Relaxed point defects in KAu5 (P6/mmm)

Each is one defect in a periodic cell, named by the atoms that it adds and removes. Nearby atoms may have rearranged, and its site needn't be the most stable one. Unless it was free, the lattice is the bulk crystal's, which may come from another functional.

One K vacancy (Au45K8), relaxed in PBEsol:
53
Lattice="-8.5135 -4.9153 0 8.5135 -4.9153 0 0 0 13.4091" pbc="T T T"
Au 0 -6.695 0
K -2.838 -4.915 0
K 2.838 -4.915 0
Au -5.798 -3.347 0
Au 5.798 -3.347 0
Au 0 -3.136 0
Au -2.716 -1.568 0
Au 2.716 -1.568 0
Au 0 -4.915 2.179
Au -4.257 -2.458 2.179
Au 4.257 -2.458 2.179
Au -1.426 -7.36 2.25
Au 1.426 -7.36 2.25
Au -5.661 -4.915 2.25
Au 5.661 -4.915 2.25
Au -1.426 -2.471 2.25
Au 1.426 -2.471 2.25
K -2.838 -4.915 4.446
K 2.838 -4.915 4.446
K 0 0 4.404
Au 0 -6.545 4.465
Au -5.668 -3.272 4.465
Au 0 -3.286 4.465
Au 5.668 -3.272 4.465
Au -2.846 -1.643 4.465
Au 2.846 -1.643 4.465
Au -1.422 -7.367 6.705
Au 1.422 -7.367 6.705
Au -5.669 -4.915 6.705
Au 0 -4.915 6.705
Au 5.669 -4.915 6.705
Au -4.257 -2.458 6.705
Au -1.422 -2.464 6.705
Au 1.422 -2.464 6.705
Au 4.257 -2.458 6.705
Au 0 -6.545 8.944
Au -5.668 -3.272 8.944
Au 0 -3.286 8.944
Au 5.668 -3.272 8.944
Au -2.846 -1.643 8.944
Au 2.846 -1.643 8.944
K -2.838 -4.915 8.963
K 2.838 -4.915 8.963
K 0 0 9.005
Au -1.426 -7.36 11.159
Au 1.426 -7.36 11.159
Au -5.661 -4.915 11.159
Au 0 -4.915 11.23
Au 5.661 -4.915 11.159
Au -4.257 -2.458 11.23
Au -1.426 -2.471 11.159
Au 1.426 -2.471 11.159
Au 4.257 -2.458 11.23

One Au vacancy (Au44K9), relaxed in PBEsol:
53
Lattice="-8.5135 -4.9153 0 8.5135 -4.9153 0 0 0 13.4091" pbc="T T T"
K 0 -9.711 0
K -2.734 -4.975 0
K 2.734 -4.975 0
Au -5.657 -3.288 0
Au 0 -3.255 0
Au 5.657 -3.288 0
Au -2.838 -1.638 0
Au 2.838 -1.638 0
Au -4.247 -7.368 2.233
Au -1.39 -7.356 2.196
Au 1.39 -7.356 2.196
Au 4.247 -7.368 2.233
Au -5.685 -4.909 2.233
Au 0 -4.949 2.196
Au 5.685 -4.909 2.233
Au -1.418 -2.468 2.233
Au 1.418 -2.468 2.233
K 0 -9.824 4.452
Au 0 -6.554 4.454
K -2.832 -4.919 4.452
K 2.832 -4.919 4.452
Au -5.669 -3.281 4.465
Au 0 -3.269 4.465
Au 5.669 -3.281 4.465
Au -2.838 -1.638 4.466
Au 2.838 -1.638 4.466
Au -4.248 -7.362 6.705
Au -1.415 -7.371 6.705
Au 1.415 -7.371 6.705
Au 4.248 -7.362 6.705
Au -5.69 -4.913 6.705
Au 0 -4.92 6.705
Au 5.69 -4.913 6.705
Au -1.424 -2.471 6.705
Au 1.424 -2.471 6.705
Au -5.669 -3.281 8.944
Au 0 -3.269 8.944
Au 5.669 -3.281 8.944
Au -2.838 -1.638 8.943
Au 2.838 -1.638 8.943
K 0 -9.824 8.957
Au 0 -6.554 8.955
K -2.832 -4.919 8.957
K 2.832 -4.919 8.957
Au -4.247 -7.368 11.176
Au -1.39 -7.356 11.213
Au 1.39 -7.356 11.213
Au 4.247 -7.368 11.176
Au -5.685 -4.909 11.176
Au 0 -4.949 11.213
Au 5.685 -4.909 11.176
Au -1.418 -2.468 11.176
Au 1.418 -2.468 11.176
